Relaxed crystal structures

K4P2S6 (C2/m), relaxed in r2SCAN:
{"group": "C2/m", "cell": {"a": 7.592, "b": 12, "c": 8.149, "beta": 107.83}, "sites": [["K", "4g", 0, 0.6564, 0], ["K", "4h", 0, 0.8062, 0.5], ["P", "4i", 0.0543, 0, 0.1486], ["S", "4i", 0.8274, 0, 0.2311], ["S", "8j", 0.2088, 0.1401, 0.2188]]}

KGaS2 (C2/c), relaxed in r2SCAN:
{"group": "C2/c", "cell": {"a": 8.105, "b": 10.432, "c": 6, "beta": 121.22}, "sites": [["K", "4e", 0, 0.3682, 0.25], ["Ga", "4e", 0, 0.9914, 0.25], ["S", "8f", 0.1838, 0.1121, 0.1393]]}

K3GaP2 (Ibam), relaxed in r2SCAN:
{"group": "Ibam", "cell": {"a": 7.713, "b": 13.868, "c": 6.542}, "sites": [["K", "4b", 0.5, 0, 0.25], ["K", "8j", 0.3006, 0.3205, 0], ["Ga", "4a", 0, 0, 0.25], ["P", "8j", 0.1766, 0.0887, 0]]}

K3PS3 (R3m), relaxed in r2SCAN:
{"group": "R3m", "cell": {"a": 10.263, "c": 6.325}, "sites": [["K", "9b", 0.1392, 0.8608, 0.253], ["P", "3a", 0, 0, -0.1146], ["S", "9b", 0.1097, 0.8903, 0.7541]]}

K4P2S6 (C2/m), relaxed in r2SCAN:
{"group": "C2/m", "cell": {"a": 13.969, "b": 6.856, "c": 8.007, "beta": 101.83}, "sites": [["K", "4i", 0.1382, 0.5, 0.0461], ["K", "4i", 0.1377, 0, 0.5577], ["P", "4i", 0.0386, 0, 0.1399], ["S", "4i", 0.1858, 0, 0.1536], ["S", "8j", 0.9975, 0.2456, 0.2462]]}
